Relaxed structures from a DFT study of interstitial H at the 1/2⟨111⟩ edge dislocation in Mo (Im-3m)

They can include metastable forms and reference structures, such as a clean host or a free molecule. Learned potentials proposed many of the starting structures, and made any amorphous part.

The defect in the dipole's cell (HMo609), relaxed in PBEsol with the first 429 atoms held:
610
Lattice="39.4671 0 0 0.48 30.9928 -2.5555 0 0 7.6665" pbc="T T T"
Mo 0.737 15.525 -1.279
Mo 19.166 15.548 -1.276
Mo 3.352 15.666 -1.283
Mo 16.553 15.688 -1.271
Mo 5.978 15.79 -1.285
Mo 13.926 15.808 -1.269
Mo 8.623 15.868 -1.281
Mo 11.278 15.875 -1.274
Mo 0.596 20.058 -1.292
Mo 19.305 20.083 -1.265
Mo 3.249 20.169 -1.292
Mo 16.651 20.191 -1.264
Mo 5.921 20.255 -1.288
Mo 8.605 20.305 -1.281
Mo 11.294 20.31 -1.274
Mo 13.979 20.27 -1.267
Mo 3.116 24.606 -1.279
Mo 16.776 24.633 -1.279
Mo 5.853 24.684 -1.278
Mo 8.585 24.732 -1.278
Mo 11.314 24.739 -1.277
Mo 14.043 24.704 -1.277
Mo 39.632 28.833 -1.274
Mo 19.711 28.874 -1.284
Mo 2.982 28.958 -1.275
Mo 16.897 29.002 -1.282
Mo 5.782 29.067 -1.276
Mo 8.563 29.141 -1.276
Mo 14.105 29.103 -1.283
Mo 11.332 29.156 -1.281
Mo 7.921 9.15 -0.061
Mo 0.536 0.027 -0.001
Mo 17.433 0.123 -0.001
Mo 3.369 0.162 -0.002
Mo 6.193 0.287 -0.003
Mo 14.602 0.259 -0.001
Mo 8.998 0.365 -0.001
Mo 11.792 0.355 -0.001
Mo 26 4.092 0.002
Mo 31.499 4.063 -0.003
Mo 34.255 4.121 -0.004
Mo 23.237 4.174 0.003
Mo 37.024 4.211 -0.005
Mo 0.342 4.321 -0.009
Mo 20.457 4.281 0.006
Mo 3.151 4.448 -0.015
Mo 17.654 4.41 0.012
Mo 6.005 4.602 -0.018
Mo 14.806 4.567 0.015
Mo 11.882 4.737 0
Mo 8.942 4.756 -0.001
Mo 26.061 8.509 -0.007
Mo 28.769 8.474 -0.003
Mo 31.477 8.481 0.001
Mo 34.185 8.527 0.005
Mo 23.36 8.578 -0.009
Mo 36.887 8.604 0.007
Mo 20.668 8.673 -0.008
Mo 39.581 8.703 0.005
Mo 2.783 8.817 0
Mo 17.996 8.785 -0.003
Mo 15.368 8.926 0.015
Mo 5.402 8.957 -0.021
Mo 10.372 9.237 0.008
Mo 28.786 12.909 -0.006
Mo 31.459 12.915 0.003
Mo 26.12 12.958 -0.013
Mo 34.122 12.977 0.009
Mo 23.472 13.054 -0.015
Mo 36.768 13.08 0.011
Mo 20.845 13.179 -0.012
Mo 39.395 13.207 0.009
Mo 2.541 13.349 0.006
Mo 18.233 13.32 -0.008
Mo 5.145 13.5 0.004
Mo 15.631 13.474 -0.004
Mo 7.76 13.626 0.002
Mo 13.021 13.609 -0.001
Mo 10.391 13.67 0
Mo 20.969 17.727 0.007
Mo 39.271 17.75 -0.011
Mo 2.426 17.883 -0.013
Mo 18.353 17.864 0.012
Mo 5.066 17.995 -0.012
Mo 15.719 17.981 0.014
Mo 7.724 18.072 -0.007
Mo 10.396 18.096 0.002
Mo 13.065 18.064 0.01
Mo 2.286 22.367 -0.008
Mo 15.813 22.448 0.007
Mo 18.508 22.36 0.006
Mo 4.986 22.452 -0.007
Mo 7.693 22.509 -0.004
Mo 10.401 22.529 0.001
Mo 13.109 22.507 0.004
Mo 2.124 26.756 0.004
Mo 18.688 26.756 -0.007
Mo 4.898 26.854 0.002
Mo 7.657 26.924 0.001
Mo 10.407 26.95 0
Mo 13.156 26.926 -0.003
Mo 15.914 26.857 -0.004
Mo 38.594 30.931 -0.001
Mo 12.836 9.119 0.058
Mo 4.847 6.682 1.25
Mo 7.726 6.818 1.226
Mo 22.242 2.038 1.281
Mo 36.157 2.006 1.274
Mo 38.969 2.127 1.272
Mo 19.421 2.17 1.283
Mo 2.33 2.26 1.269
Mo 16.58 2.319 1.285
Mo 5.179 2.408 1.269
Mo 8.033 2.543 1.271
Mo 13.721 2.477 1.281
Mo 10.875 2.571 1.279
Mo 25.12 6.316 1.276
Mo 27.85 6.268 1.276
Mo 30.578 6.262 1.276
Mo 33.309 6.298 1.277
Mo 22.385 6.396 1.278
Mo 36.044 6.367 1.277
Mo 19.643 6.496 1.283
Mo 38.785 6.46 1.275
Mo 2.066 6.567 1.267
Mo 16.886 6.612 1.296
Mo 14.068 6.742 1.31
Mo 11.056 6.852 1.3
Mo 27.882 10.699 1.27
Mo 30.571 10.69 1.277
Mo 33.258 10.725 1.284
Mo 22.534 10.842 1.262
Mo 25.2 10.752 1.264
Mo 35.934 10.801 1.29
Mo 38.594 10.906 1.29
Mo 1.764 11.03 1.288
Mo 19.887 10.957 1.265
Mo 17.268 11.093 1.27
Mo 4.369 11.178 1.281
Mo 14.681 11.264 1.281
Mo 6.945 11.353 1.271
Mo 12.107 11.42 1.286
Mo 9.524 11.462 1.274
Mo 35.846 15.293 1.283
Mo 22.646 15.356 1.27
Mo 38.463 15.43 1.279
Mo 20.036 15.499 1.276
Mo 1.608 15.573 1.275
Mo 17.425 15.642 1.284
Mo 4.225 15.71 1.271
Mo 6.857 15.822 1.271
Mo 14.804 15.772 1.287
Mo 9.509 15.879 1.276
Mo 12.163 15.86 1.284
Mo 1.477 20.097 1.264
Mo 4.138 20.201 1.263
Mo 14.872 20.248 1.29
Mo 17.538 20.157 1.291
Mo 6.814 20.276 1.27
Mo 9.502 20.311 1.276
Mo 12.19 20.302 1.284
Mo 1.288 24.542 1.279
Mo 4.029 24.635 1.277
Mo 17.689 24.604 1.276
Mo 6.765 24.704 1.276
Mo 9.495 24.739 1.278
Mo 12.223 24.732 1.278
Mo 14.953 24.684 1.278
Mo 1.106 28.876 1.282
Mo 3.917 28.997 1.28
Mo 17.833 28.961 1.272
Mo 6.712 29.097 1.28
Mo 12.255 29.145 1.275
Mo 15.033 29.074 1.272
Mo 9.486 29.154 1.278
Mo 37.95 4.246 2.55
Mo 1.275 4.361 2.545
Mo 4.096 4.495 2.539
Mo 6.971 4.659 2.537
Mo 26.964 8.493 2.55
Mo 21.564 8.639 2.547
Mo 24.26 8.552 2.547
Mo 6.254 9.014 2.521
Mo 8.748 9.203 2.507
Mo 27.007 12.936 2.544
Mo 24.353 13.019 2.54
Mo 21.718 13.135 2.542
Mo 19.102 13.271 2.546
Mo 0.676 17.796 2.544
Mo 3.303 17.923 2.542
Mo 5.95 18.025 2.544
Mo 3.185 22.398 2.547
Mo 5.887 22.475 2.549
Mo 1.48 0.072 2.554
Mo 18.378 0.075 2.554
Mo 4.312 0.206 2.554
Mo 15.544 0.216 2.554
Mo 7.13 0.321 2.553
Mo 12.727 0.331 2.556
Mo 9.93 0.373 2.554
Mo 24.16 4.143 2.558
Mo 26.917 4.074 2.557
Mo 32.417 4.078 2.552
Mo 35.176 4.148 2.552
Mo 21.386 4.243 2.561
Mo 18.592 4.365 2.566
Mo 15.761 4.51 2.57
Mo 12.871 4.684 2.567
Mo 9.923 4.78 2.555
Mo 29.671 8.472 2.554
Mo 32.38 8.492 2.558
Mo 35.087 8.55 2.561
Mo 37.787 8.635 2.562
Mo 1.008 8.739 2.56
Mo 18.882 8.746 2.551
Mo 3.665 8.86 2.552
Mo 16.235 8.876 2.562
Mo 13.665 9.045 2.599
Mo 11.18 9.222 2.593
Mo 29.677 12.905 2.552
Mo 32.348 12.93 2.561
Mo 35.006 13.008 2.566
Mo 37.646 13.12 2.566
Mo 0.801 13.253 2.564
Mo 3.409 13.399 2.561
Mo 16.498 13.422 2.551
Mo 6.015 13.547 2.559
Mo 13.892 13.569 2.553
Mo 8.635 13.652 2.557
Mo 11.269 13.661 2.556
Mo 19.227 17.82 2.566
Mo 16.6 17.945 2.569
Mo 13.952 18.041 2.567
Mo 8.614 18.086 2.55
Mo 11.287 18.092 2.56
Mo 16.712 22.421 2.562
Mo 8.596 22.52 2.553
Mo 11.304 22.526 2.557
Mo 14.012 22.491 2.56
Mo 3.05 26.791 2.558
Mo 16.837 26.826 2.55
Mo 5.819 26.882 2.557
Mo 8.574 26.938 2.556
Mo 11.323 26.948 2.554
Mo 14.074 26.907 2.552
Mo 39.539 30.976 2.555
Mo 37.092 2.045 3.829
Mo 20.364 2.124 3.837
Mo 0.443 2.17 3.827
Mo 3.277 2.308 3.824
Mo 17.53 2.267 3.84
Mo 14.674 2.425 3.839
Mo 6.132 2.458 3.825
Mo 8.98 2.568 3.826
Mo 11.822 2.555 3.837
Mo 26.031 6.296 3.831
Mo 28.759 6.262 3.831
Mo 31.488 6.269 3.831
Mo 34.22 6.318 3.832
Mo 23.297 6.366 3.832
Mo 36.957 6.397 3.832
Mo 0.233 6.494 3.828
Mo 20.558 6.461 3.835
Mo 2.987 6.605 3.816
Mo 17.809 6.572 3.845
Mo 5.788 6.724 3.801
Mo 8.73 6.847 3.791
Mo 26.093 10.73 3.821
Mo 28.778 10.691 3.827
Mo 31.467 10.697 3.834
Mo 34.152 10.747 3.842
Mo 23.421 10.809 3.817
Mo 36.823 10.834 3.845
Mo 20.767 10.916 3.819
Mo 39.476 10.945 3.845
Mo 18.138 11.045 3.824
Mo 2.636 11.076 3.842
Mo 5.231 11.236 3.833
Mo 15.54 11.203 3.832
Mo 7.805 11.399 3.826
Mo 12.967 11.376 3.841
Mo 10.387 11.468 3.835
Mo 23.518 15.311 3.824
Mo 36.719 15.337 3.837
Mo 20.905 15.451 3.829
Mo 39.334 15.478 3.833
Mo 2.48 15.62 3.828
Mo 18.296 15.595 3.837
Mo 15.679 15.732 3.841
Mo 5.101 15.752 3.825
Mo 7.739 15.848 3.828
Mo 13.045 15.837 3.841
Mo 10.394 15.881 3.835
Mo 2.362 20.134 3.819
Mo 18.423 20.121 3.846
Mo 5.028 20.23 3.821
Mo 15.762 20.221 3.846
Mo 7.709 20.293 3.827
Mo 10.398 20.313 3.834
Mo 13.085 20.288 3.841
Mo 2.202 24.575 3.833
Mo 18.602 24.572 3.83
Mo 4.942 24.661 3.832
Mo 7.675 24.72 3.832
Mo 10.405 24.741 3.833
Mo 13.133 24.72 3.833
Mo 15.864 24.66 3.832
Mo 2.045 28.918 3.836
Mo 18.771 28.919 3.827
Mo 4.851 29.034 3.835
Mo 15.964 29.04 3.828
Mo 7.638 29.122 3.835
Mo 13.179 29.128 3.829
Mo 10.409 29.159 3.832
Mo 15.018 6.695 3.86
Mo 12.106 6.833 3.881
Mo 19.324 0.027 5.11
Mo 2.425 0.117 5.11
Mo 5.254 0.248 5.109
Mo 16.488 0.17 5.109
Mo 8.065 0.348 5.109
Mo 13.663 0.298 5.111
Mo 10.86 0.369 5.109
Mo 25.081 4.116 5.113
Mo 33.335 4.097 5.107
Mo 22.313 4.207 5.115
Mo 36.099 4.179 5.106
Mo 19.526 4.322 5.119
Mo 38.878 4.283 5.103
Mo 2.211 4.403 5.099
Mo 5.047 4.546 5.093
Mo 16.71 4.458 5.126
Mo 13.843 4.626 5.127
Mo 7.948 4.712 5.099
Mo 10.895 4.772 5.108
Mo 25.16 8.528 5.103
Mo 27.866 8.482 5.106
Mo 30.574 8.474 5.11
Mo 33.283 8.508 5.114
Mo 22.462 8.607 5.102
Mo 35.988 8.576 5.117
Mo 19.774 8.708 5.104
Mo 38.685 8.668 5.117
Mo 1.898 8.776 5.114
Mo 17.114 8.829 5.112
Mo 4.54 8.907 5.101
Mo 14.512 8.981 5.139
Mo 7.095 9.082 5.061
Mo 9.574 9.234 5.087
Mo 27.895 12.919 5.101
Mo 30.568 12.907 5.111
Mo 25.235 12.986 5.096
Mo 33.236 12.951 5.118
Mo 35.888 13.042 5.121
Mo 22.594 13.093 5.096
Mo 19.972 13.224 5.099
Mo 38.521 13.163 5.121
Mo 1.672 13.3 5.119
Mo 4.277 13.45 5.115
Mo 17.365 13.37 5.104
Mo 14.762 13.523 5.107
Mo 6.886 13.59 5.114
Mo 12.146 13.64 5.111
Mo 9.513 13.667 5.112
Mo 38.4 17.703 5.101
Mo 1.55 17.84 5.099
Mo 20.099 17.774 5.12
Mo 17.478 17.906 5.124
Mo 4.184 17.96 5.098
Mo 14.837 18.013 5.123
Mo 6.836 18.051 5.101
Mo 9.504 18.094 5.109
Mo 12.177 18.081 5.118
Mo 1.388 22.334 5.103
Mo 4.085 22.426 5.103
Mo 17.611 22.392 5.118
Mo 6.79 22.494 5.105
Mo 9.499 22.527 5.11
Mo 12.207 22.519 5.113
Mo 14.913 22.471 5.117
Mo 1.196 26.72 5.116
Mo 3.974 26.824 5.113
Mo 17.761 26.792 5.105
Mo 6.739 26.905 5.112
Mo 9.491 26.947 5.111
Mo 12.239 26.94 5.108
Mo 14.993 26.884 5.107
Mo 20.75 30.972 5.11
Mo 12.011 9.179 5.168
Mo 6.746 6.771 6.35
Mo 21.304 2.08 6.392
Mo 38.03 2.085 6.383
Mo 1.385 2.214 6.382
Mo 18.477 2.218 6.394
Mo 4.227 2.357 6.38
Mo 15.628 2.372 6.396
Mo 7.084 2.505 6.384
Mo 12.77 2.521 6.391
Mo 9.927 2.575 6.386
Mo 24.209 6.34 6.387
Mo 26.94 6.28 6.386
Mo 29.668 6.26 6.387
Mo 32.398 6.281 6.387
Mo 35.132 6.341 6.387
Mo 21.472 6.427 6.389
Mo 37.871 6.428 6.387
Mo 1.149 6.53 6.381
Mo 18.727 6.533 6.397
Mo 3.913 6.644 6.367
Mo 15.956 6.653 6.412
Mo 13.098 6.794 6.433
Mo 9.837 6.851 6.375
Mo 26.987 10.712 6.378
Mo 29.674 10.688 6.385
Mo 32.363 10.709 6.392
Mo 24.31 10.779 6.374
Mo 35.044 10.772 6.399
Mo 21.649 10.878 6.373
Mo 37.71 10.868 6.401
Mo 0.888 10.987 6.401
Mo 19.011 11 6.377
Mo 3.505 11.125 6.396
Mo 16.403 11.146 6.383
Mo 6.089 11.297 6.385
Mo 13.826 11.325 6.396
Mo 8.665 11.438 6.381
Mo 11.248 11.452 6.396
Mo 21.775 15.403 6.383
Mo 37.592 15.383 6.391
Mo 29.682 19.526 -1.279
Mo 27.101 19.62 -1.288
Mo 32.265 19.604 -1.273
Mo 24.527 19.792 -1.276
Mo 34.839 19.771 -1.284
Mo 37.435 19.927 -1.291
Mo 21.931 19.952 -1.268
Mo 27.869 24.142 -1.29
Mo 25.043 24.301 -1.299
Mo 34.303 24.284 -1.254
Mo 22.26 24.427 -1.291
Mo 37.094 24.398 -1.267
Mo 19.515 24.539 -1.281
Mo 39.842 24.508 -1.276
Mo 28.255 28.441 -1.279
Mo 31.098 28.431 -1.273
Mo 25.402 28.573 -1.283
Mo 33.949 28.552 -1.274
Mo 22.545 28.732 -1.285
Mo 36.802 28.7 -1.272
Mo 31.451 24.13 -1.22
Mo 28.75 4.053 0
Mo 28.801 17.337 -0.003
Mo 31.437 17.348 -0.004
Mo 26.177 17.426 0.001
Mo 34.057 17.457 -0.007
Mo 23.571 17.574 0.003
Mo 36.662 17.605 -0.008
Mo 28.884 21.775 -0.033
Mo 31.318 21.795 0.043
Mo 26.394 21.94 -0.036
Mo 33.813 21.995 0.023
Mo 23.829 22.12 -0.005
Mo 36.408 22.143 -0.002
Mo 21.187 22.253 0.005
Mo 39.066 22.262 -0.007
Mo 30.153 26.225 0.01
Mo 27.198 26.315 -0.003
Mo 33.122 26.356 0.015
Mo 24.309 26.49 -0.013
Mo 35.987 26.514 0.012
Mo 21.481 26.635 -0.011
Mo 38.803 26.643 0.008
Mo 30.146 30.626 -0.001
Mo 27.35 30.666 0
Mo 32.946 30.684 0
Mo 24.532 30.782 0
Mo 35.765 30.8 -0.001
Mo 21.697 30.924 -0.001
Mo 30.587 1.847 1.276
Mo 25.042 1.925 1.281
Mo 27.82 1.854 1.28
Mo 33.363 1.907 1.274
Mo 27.91 15.139 1.271
Mo 30.564 15.121 1.276
Mo 25.267 15.225 1.267
Mo 33.215 15.181 1.283
Mo 30.545 19.536 1.28
Mo 27.959 19.574 1.267
Mo 25.385 19.728 1.275
Mo 33.125 19.65 1.28
Mo 35.701 19.827 1.269
Mo 22.799 19.903 1.285
Mo 20.182 20.041 1.29
Mo 38.308 19.972 1.264
Mo 29.038 24.148 1.269
Mo 32.384 24.186 1.328
Mo 25.994 24.252 1.251
Mo 35.239 24.322 1.299
Mo 23.183 24.386 1.261
Mo 38.012 24.435 1.283
Mo 20.427 24.503 1.273
Mo 29.204 28.427 1.279
Mo 26.358 28.518 1.277
Mo 32.046 28.462 1.278
Mo 34.903 28.601 1.282
Mo 23.495 28.681 1.27
Mo 37.749 28.745 1.283
Mo 20.653 28.829 1.271
Mo 34.927 17.504 2.549
Mo 37.53 17.654 2.546
Mo 29.686 21.755 2.548
Mo 27.225 21.872 2.501
Mo 24.696 22.069 2.542
Mo 0.492 22.298 2.547
Mo 31.157 26.254 2.542
Mo 25.265 26.434 2.541
Mo 22.419 26.589 2.544
Mo 19.616 26.718 2.547
Mo 29.666 4.051 2.554
Mo 29.681 17.329 2.553
Mo 27.049 17.385 2.554
Mo 32.313 17.376 2.55
Mo 24.439 17.523 2.558
Mo 21.837 17.677 2.562
Mo 32.144 21.855 2.604
Mo 34.668 22.048 2.566
Mo 22.072 22.213 2.558
Mo 37.29 22.186 2.551
Mo 19.403 22.326 2.562
Mo 28.205 26.246 2.563
Mo 34.086 26.411 2.568
Mo 36.931 26.558 2.566
Mo 39.735 26.682 2.561
Mo 28.283 30.642 2.556
Mo 31.077 30.637 2.555
Mo 25.474 30.738 2.555
Mo 33.883 30.719 2.556
Mo 36.709 30.844 2.555
Mo 22.643 30.876 2.555
Mo 28.742 1.844 3.834
Mo 25.97 1.896 3.837
Mo 31.51 1.861 3.83
Mo 34.292 1.936 3.83
Mo 23.178 1.997 3.836
Mo 28.794 15.124 3.828
Mo 31.449 15.134 3.834
Mo 26.145 15.19 3.823
Mo 34.094 15.213 3.839
Mo 28.818 19.537 3.824
Mo 31.403 19.567 3.838
Mo 26.24 19.668 3.826
Mo 33.98 19.71 3.832
Mo 23.664 19.85 3.838
Mo 36.566 19.879 3.822
Mo 21.058 19.998 3.844
Mo 39.184 20.016 3.819
Mo 30.372 24.125 3.779
Mo 26.947 24.192 3.779
Mo 24.114 24.346 3.814
Mo 36.171 24.36 3.85
Mo 21.343 24.466 3.826
Mo 38.928 24.473 3.836
Mo 30.151 28.424 3.836
Mo 27.311 28.471 3.832
Mo 32.997 28.505 3.834
Mo 24.448 28.627 3.828
Mo 35.855 28.652 3.839
Mo 21.597 28.781 3.826
Mo 38.693 28.79 3.838
Mo 33.356 24.235 3.863
Mo 27.834 4.06 5.112
Mo 30.582 4.054 5.108
Mo 30.559 17.333 5.108
Mo 27.923 17.356 5.109
Mo 33.185 17.414 5.105
Mo 25.307 17.473 5.113
Mo 22.705 17.626 5.115
Mo 35.794 17.554 5.104
Mo 28.048 21.807 5.059
Mo 30.488 21.751 5.131
Mo 32.971 21.925 5.145
Mo 25.551 22.012 5.087
Mo 35.532 22.097 5.115
Mo 22.953 22.169 5.111
Mo 38.175 22.225 5.104
Mo 20.296 22.29 5.116
Mo 29.182 26.224 5.108
Mo 32.158 26.304 5.115
Mo 26.228 26.373 5.095
Mo 23.362 26.542 5.098
Mo 35.041 26.464 5.123
Mo 37.869 26.601 5.12
Mo 20.546 26.678 5.101
Mo 29.215 30.628 5.112
Mo 26.413 30.698 5.11
Mo 32.01 30.654 5.112
Mo 23.588 30.828 5.111
Mo 34.823 30.758 5.11
Mo 37.652 30.888 5.11
H 29.691 24.392 5.549
Mo 29.665 1.842 6.388
Mo 26.896 1.871 6.392
Mo 32.435 1.881 6.385
Mo 24.111 1.959 6.392
Mo 35.224 1.971 6.385
Mo 29.678 15.118 6.386
Mo 27.026 15.161 6.379
Mo 32.333 15.154 6.392
Mo 24.391 15.265 6.378
Mo 34.971 15.252 6.395

The defect in the perfect supercell (HMo216), relaxed in PBEsol with the first 32 atoms held:
217
Lattice="21.6841 0 0 10.8421 19.9182 3.8332 0 0 7.6665" pbc="T T T"
Mo 15.36 6.639 1.278
Mo 14.456 0 2.556
Mo 14.456 8.853 2.556
Mo 9.035 13.279 2.556
Mo 19.877 13.279 2.556
Mo 13.553 11.066 3.833
Mo 16.263 11.066 3.833
Mo 24.395 15.492 3.833
Mo 27.105 15.492 3.833
Mo 15.36 0 5.111
Mo 15.36 8.853 5.111
Mo 9.939 13.279 5.111
Mo 20.781 13.279 5.111
Mo 26.202 17.705 5.111
Mo 14.456 6.639 6.389
Mo 11.746 11.066 6.389
Mo 14.456 11.066 6.389
Mo 17.167 11.066 6.389
Mo 22.588 15.492 6.389
Mo 25.298 15.492 6.389
Mo 28.009 15.492 6.389
Mo 13.553 8.853 7.667
Mo 16.263 8.853 7.667
Mo 24.395 17.705 7.667
Mo 27.105 17.705 7.667
Mo 12.649 11.066 8.944
Mo 15.36 11.066 8.944
Mo 18.07 11.066 8.944
Mo 23.491 15.492 8.944
Mo 26.202 15.492 8.944
Mo 28.912 15.492 8.944
Mo 25.298 17.705 10.222
Mo 10.844 -0.001 0.001
Mo 13.554 -0.001 0
Mo 16.262 -0.001 0
Mo 18.972 -0.001 -0.001
Mo 1.794 2.206 1.278
Mo 4.535 2.165 1.335
Mo 7.237 2.214 1.277
Mo 9.943 2.212 1.28
Mo 12.651 2.212 1.279
Mo 15.359 2.213 1.277
Mo 18.069 2.212 1.278
Mo 20.775 2.212 1.277
Mo 4.517 6.647 1.28
Mo 7.237 6.648 1.28
Mo 9.944 6.643 1.278
Mo 12.651 6.641 1.279
Mo 18.067 6.641 1.278
Mo 23.482 6.652 1.284
Mo 9.037 0 2.557
Mo 11.748 -0.001 2.556
Mo 17.166 -0.001 2.555
Mo 19.875 -0.002 2.555
Mo 3.614 4.435 2.566
Mo 6.329 4.426 2.563
Mo 9.04 4.428 2.556
Mo 11.749 4.427 2.556
Mo 14.457 4.427 2.556
Mo 17.165 4.426 2.556
Mo 19.873 4.427 2.557
Mo 22.58 4.428 2.559
Mo 6.326 8.855 2.556
Mo 9.039 8.856 2.556
Mo 11.747 8.854 2.556
Mo 17.165 8.854 2.556
Mo 19.875 8.854 2.556
Mo 22.585 8.857 2.558
Mo 25.298 8.857 2.557
Mo 11.745 13.278 2.556
Mo 14.456 13.278 2.555
Mo 17.167 13.278 2.556
Mo 22.587 13.28 2.555
Mo 25.298 13.28 2.555
Mo 28.009 13.28 2.556
Mo 2.702 2.208 3.825
Mo 5.43 2.209 3.842
Mo 8.135 2.212 3.837
Mo 10.845 2.213 3.833
Mo 13.554 2.213 3.834
Mo 16.263 2.213 3.833
Mo 18.972 2.213 3.834
Mo 21.682 2.212 3.83
Mo 5.425 6.646 3.833
Mo 8.135 6.641 3.832
Mo 10.845 6.641 3.834
Mo 13.554 6.64 3.833
Mo 16.263 6.64 3.834
Mo 18.971 6.641 3.833
Mo 21.682 6.641 3.836
Mo 24.391 6.645 3.835
Mo 8.132 11.067 3.834
Mo 10.843 11.066 3.834
Mo 18.973 11.066 3.833
Mo 21.684 11.067 3.833
Mo 24.395 11.069 3.833
Mo 27.105 11.069 3.833
Mo 10.841 15.49 3.833
Mo 13.552 15.49 3.834
Mo 16.264 15.49 3.834
Mo 18.975 15.49 3.834
Mo 21.685 15.492 3.833
Mo 29.815 15.491 3.833
Mo 13.551 19.91 3.836
Mo 16.265 19.91 3.833
Mo 18.978 19.914 3.837
Mo 9.941 -0.001 5.113
Mo 12.65 0 5.112
Mo 18.068 -0.001 5.111
Mo 20.779 -0.001 5.111
Mo 4.518 4.435 5.103
Mo 7.236 4.429 5.11
Mo 9.943 4.427 5.111
Mo 12.651 4.427 5.111
Mo 15.359 4.426 5.111
Mo 18.068 4.427 5.111
Mo 20.776 4.428 5.111
Mo 23.488 4.426 5.105
Mo 7.231 8.858 5.11
Mo 9.941 8.855 5.111
Mo 12.651 8.854 5.111
Mo 18.069 8.854 5.111
Mo 20.777 8.856 5.111
Mo 23.491 8.855 5.112
Mo 26.202 8.857 5.11
Mo 7.228 13.28 5.111
Mo 12.649 13.278 5.111
Mo 15.36 13.278 5.111
Mo 18.07 13.278 5.111
Mo 23.491 13.28 5.111
Mo 26.202 13.28 5.111
Mo 9.936 17.703 5.11
Mo 12.647 17.7 5.111
Mo 15.361 17.7 5.112
Mo 18.072 17.703 5.111
Mo 20.783 17.703 5.113
Mo 23.492 17.705 5.111
Mo 28.911 17.704 5.11
Mo 3.596 2.165 6.332
Mo 6.339 2.207 6.39
Mo 9.042 2.213 6.39
Mo 11.748 2.213 6.389
Mo 14.457 2.213 6.389
Mo 17.165 2.212 6.388
Mo 19.873 2.212 6.388
Mo 22.579 2.213 6.389
Mo 3.618 6.647 6.388
Mo 9.041 6.643 6.39
Mo 11.749 6.641 6.389
Mo 17.165 6.641 6.388
Mo 19.873 6.642 6.389
Mo 22.58 6.647 6.386
Mo 6.334 6.654 6.383
Mo 6.326 11.068 6.389
Mo 9.037 11.068 6.389
Mo 19.877 11.067 6.389
Mo 22.587 11.067 6.389
Mo 25.299 11.068 6.389
Mo 9.034 15.491 6.388
Mo 11.744 15.489 6.388
Mo 14.455 15.488 6.389
Mo 17.168 15.49 6.39
Mo 19.878 15.491 6.389
Mo 11.742 19.913 6.387
Mo 14.452 19.902 6.395
Mo 17.173 19.91 6.393
H 4.068 3.321 7.665
Mo 8.15 4.431 7.668
Mo 10.848 4.426 7.667
Mo 13.553 4.426 7.667
Mo 16.263 4.426 7.667
Mo 18.968 4.426 7.667
Mo 21.666 4.43 7.667
Mo 2.65 4.473 7.669
Mo 5.482 4.476 7.665
Mo 5.423 8.857 7.667
Mo 8.135 8.857 7.667
Mo 10.844 8.854 7.667
Mo 18.971 8.854 7.667
Mo 21.682 8.856 7.667
Mo 24.393 8.856 7.667
Mo 8.132 13.279 7.667
Mo 10.842 13.279 7.667
Mo 13.552 13.278 7.667
Mo 16.264 13.278 7.667
Mo 18.974 13.279 7.667
Mo 21.684 13.279 7.666
Mo 24.395 13.28 7.666
Mo 27.105 13.28 7.667
Mo 10.839 17.702 7.665
Mo 13.55 17.698 7.667
Mo 16.266 17.698 7.668
Mo 18.977 17.702 7.668
Mo 21.686 17.705 7.667
Mo 29.814 17.704 7.666
Mo 20.776 6.643 8.944
Mo 7.228 11.068 8.945
Mo 9.939 11.067 8.945
Mo 20.779 11.067 8.944
Mo 23.491 11.068 8.944
Mo 26.202 11.068 8.944
Mo 9.938 15.491 8.944
Mo 12.649 15.49 8.944
Mo 15.36 15.488 8.945
Mo 18.072 15.489 8.945
Mo 20.782 15.491 8.945
Mo 12.642 19.909 8.94
Mo 15.363 19.903 8.939
Mo 18.074 19.914 8.946
Mo 11.743 17.702 10.223
Mo 14.455 17.7 10.222
Mo 17.169 17.701 10.223
Mo 19.879 17.703 10.223
Mo 22.589 17.704 10.223
Mo 28.008 17.704 10.222
Mo 30.718 17.704 10.221
Mo 10.839 19.914 11.498
